Relaxed structures from a DFT study of these cases:
- an O vacancy with added 2 H near the interface of amorphous HfO2 on amorphous In3GaZn2O8
- an O vacancy near the interface of amorphous HfO2 on amorphous In3GaZn2O8

They can include metastable forms and reference structures, such as a clean host or a free molecule. Learned potentials proposed many of the starting structures, and made any amorphous part.

A periodic cell (Ga10H2Hf40In30O159Zn20, charge +2), relaxed in HSE06:
261
Lattice="11 0 0 0 11 0 0 0 26.6804" pbc="T T T"
O 4.338 5.769 0.34
In 1.716 9.243 0.289
O 5.048 0.021 0.555
O 3.472 8.274 0.743
Ga 0.831 4.069 0.766
O 10.52 5.395 0.94
In 9.645 1.813 0.953
Zn 5.042 1.885 1.099
O 0.402 7.787 1.146
O 7.017 5.304 1.438
Zn 6.906 7.398 1.433
O 7.446 9.642 1.475
O 8.861 7.342 1.591
In 9.626 9.38 1.811
O 0.583 2.589 1.921
O 0.71 10.201 1.947
In 1.889 0.94 1.968
O 1.934 5.037 2.014
In 4.846 9.503 1.971
In 3.66 6.508 2.119
Zn 7.213 0.408 2.238
In 8.885 5.272 2.348
O 3.543 2.164 2.429
Zn 5.915 4.119 2.431
Ga 0.73 6.448 2.413
O 9.24 0.401 2.48
O 6.407 2.265 2.528
O 9.155 3.212 2.782
O 5.381 7.614 2.784
O 3.124 10.409 2.959
Zn 3.01 3.807 3.319
O 2.122 7.327 3.296
O 4.598 5.022 3.469
O 5.795 10.686 3.547
O 10.505 5.932 3.682
In 1.569 9.226 3.729
Zn 4.268 0.869 3.794
Zn 7.753 2.408 3.946
O 10.276 9.088 3.929
In 10.98 3.41 3.978
O 7.901 5.632 4.248
O 0.661 1.334 4.289
In 9.969 0.133 4.495
In 5.774 6.554 4.658
In 9.248 7.375 4.698
O 1.839 3.924 4.847
O 8.027 0.652 4.934
O 7.283 8.058 4.947
In 6.645 9.915 5.309
O 3.512 1.39 5.445
O 7.075 3.071 5.666
O 9.797 3.701 5.656
Ga 8.079 4.646 5.843
O 3.859 6.866 5.754
O 1.888 9.182 5.793
In 1.555 1.313 6.196
In 2.6 5.247 6.249
O 6.3 5.449 6.342
O 4.744 9.721 6.331
O 10.708 0.077 6.508
O 9.899 7.931 6.602
Ga 3.411 8.436 6.573
Ga 4.267 0.443 6.826
Zn 5.488 3.56 6.828
In 7.628 1.395 6.9
Zn 0.308 9.209 6.902
O 7.449 10.341 7.207
O 5.584 1.558 7.41
O 3.811 4.183 7.502
O 8.783 5.358 7.458
O 0.976 5.568 7.487
In 10.535 3.995 7.633
O 2.747 0.404 7.835
O 0.84 2.314 7.918
Ga 9.073 7.103 7.966
O 9.055 2.27 8.058
Zn 6.445 5.991 8.14
O 3.009 8.103 8.399
In 10.355 0.611 8.529
O 6.368 4.017 8.825
O 7.478 7.572 8.781
O 0.594 9.797 8.804
Zn 1.388 6.66 8.989
In 7.051 9.696 9.105
Zn 5.417 1.278 9.407
Zn 2.116 2.027 9.37
In 2.733 9.973 9.403
In 4.346 4.388 9.534
O 10.198 7.097 9.469
O 4.962 10.356 9.604
O 7.288 1.087 9.746
In 8.014 3.219 9.718
O 9.996 4.169 9.749
O 5.3 6.333 9.738
O 9.11 9.964 9.744
O 3.997 2.411 9.915
O 2.678 5.585 10.163
Ga 10.666 8.895 10.165
O 10.425 1.182 10.503
In 3.706 7.346 10.534
O 1.317 7.865 10.622
O 2.308 0.485 10.724
Ga 9.779 5.759 10.711
In 6.854 7.031 11.037
O 1.62 2.967 11.172
O 8.035 5.382 11.237
O 6.63 9.071 11.156
In 8.565 0.522 11.269
H 8.913 7.732 11.451
O 3.489 9.1 11.505
In 10.604 2.998 11.618
Ga 5.109 10.081 11.595
O 8.498 2.702 11.737
Zn 0.771 0.35 11.832
In 3.55 1.895 11.957
In 2.049 4.8 12.037
O 10.848 9.598 11.979
O 4.018 4.019 12.111
O 10.865 5.227 12.1
O 5.396 0.853 12.243
O 5.223 6.766 12.463
In 1.376 8.235 12.688
Zn 8.053 4.21 12.927
In 9.042 8.717 12.998
O 8.151 10.684 13.077
O 10.795 1.429 13.152
Ga 4.947 5.105 13.227
O 2.23 6.425 13.372
O 2.532 0.95 13.566
O 5.154 9.81 13.624
O 6.383 4.137 13.783
O 10.63 7.522 13.774
O 1.181 3.89 13.884
O 7.643 7.67 14.045
Zn 5.772 7.979 13.97
Hf 6.286 0.392 14.249
Hf 0.027 5.637 14.331
O 9.309 4.501 14.365
Zn 3.356 10.328 14.385
Zn 9.629 0.735 14.609
Hf 1.16 2.101 14.646
O 2.2 8.75 14.573
H 0.57 10.072 14.553
O 4.285 5.295 14.963
O 5.186 1.923 15.083
Hf 3.057 6.946 15.319
O 0.246 10.579 15.304
O 7.967 0.427 15.443
Zn 8.254 6.748 15.575
O 10.429 2.284 15.679
O 4.812 7.95 15.672
Hf 5.801 3.911 15.766
O 1.468 5.819 15.871
O 5.668 10.699 16.114
O 2.408 2.379 16.208
O 9.992 5.961 16.182
O 2.949 10.752 16.296
O 7.492 2.832 16.362
Hf 9.287 3.847 16.398
O 6.907 5.473 16.37
Hf 4.28 1.206 16.835
Hf 1.363 9.607 16.865
O 7.616 7.948 17.064
O 2.376 7.84 17.208
Hf 5.765 8.908 17.192
O 4.612 3.377 17.311
Hf 7.786 0.965 17.363
O 10.737 8.254 17.449
O 0.114 4.094 17.567
Hf 0.573 6.363 17.651
O 9.468 10.711 17.704
Hf 2.007 3.313 17.912
O 8.654 4.685 18.155
O 5.913 1.272 18.285
O 9.222 2.106 18.269
Hf 7.084 6.014 18.343
O 5.29 7.388 18.444
Hf 8.989 8.834 18.384
O 4.466 9.885 18.529
O 7.183 10.051 18.491
O 1.26 10.633 18.547
O 3.335 1.872 18.674
O 2.142 5.177 18.708
O 0.875 2.132 19.121
Hf 10.453 0.583 19.288
O 5.977 4.78 19.281
Hf 5.223 2.987 19.448
Hf 10.036 3.698 19.441
O 10.678 5.88 19.51
O 8.33 7.196 19.507
Hf 3.679 8.156 19.512
O 1.556 7.747 19.797
O 9.996 9.504 20.03
Hf 5.875 10.704 20.03
Hf 2.481 0.697 20.134
O 6.814 2.413 20.494
O 4.5 1.035 20.73
O 9.805 1.973 20.724
O 8.671 4.522 20.697
Hf 1.534 5.793 20.651
O 3.648 6.509 20.668
O 2.714 9.753 20.806
O 5.051 9.019 20.926
O 0.615 0.211 21.038
O 0.465 4.007 21.039
O 4.32 3.681 21.166
Hf 9.294 6.348 21.157
Hf 0.704 9.087 21.222
O 7.305 10.607 21.369
O 2.29 1.949 21.742
O 0.109 6.989 21.878
Hf 7.486 3.467 21.986
Hf 0.3 2.168 22.109
O 8.04 7.609 22.111
Hf 4.401 5.484 22.267
O 6.42 5.195 22.403
O 2.255 5.635 22.546
Hf 4.153 2.151 22.678
Hf 3.887 9.156 22.655
Hf 8.209 9.523 22.677
O 10.223 9.396 22.818
O 1.956 8.566 22.854
O 4.21 0.05 23.148
O 8.873 5.359 23.07
O 6.2 2.349 23.257
O 8.896 2.618 23.28
O 4.784 7.377 23.286
O 0.591 0.685 23.741
O 4.035 4.038 23.655
O 0.427 3.259 23.837
Hf 7.277 6.575 23.812
Hf 1.353 6.859 23.841
O 7.288 8.636 24.277
O 8.617 10.909 24.264
O 3.21 1.829 24.591
Hf 9.713 4.218 24.564
Hf 7.535 1.698 24.685
Hf 10.517 10.245 24.706
O 10.94 5.909 24.925
O 3.75 9.21 24.871
O 6.139 0.193 24.963
O 5.761 5.809 25.009
O 2.815 6.302 25.058
Hf 4.132 0.126 25.296
Hf 1.17 1.902 25.278
O 0.595 8.502 25.266
O 8.034 3.502 25.49
O 8.432 6.23 25.489
Hf 3.842 4.334 25.622
Hf 4.494 7.39 25.605
Hf 7.307 9.882 26.082
O 10.855 0.564 26.215
O 10.59 3.124 26.217
O 9.307 9.141 26.227
O 2.159 3.514 26.298
Zn 6.761 4.686 26.311
O 5.271 3.192 26.412
Hf 10.039 7.111 26.373
O 2.381 0.292 26.537
O 6.041 8.305 26.572
O 7.948 0.959 26.652
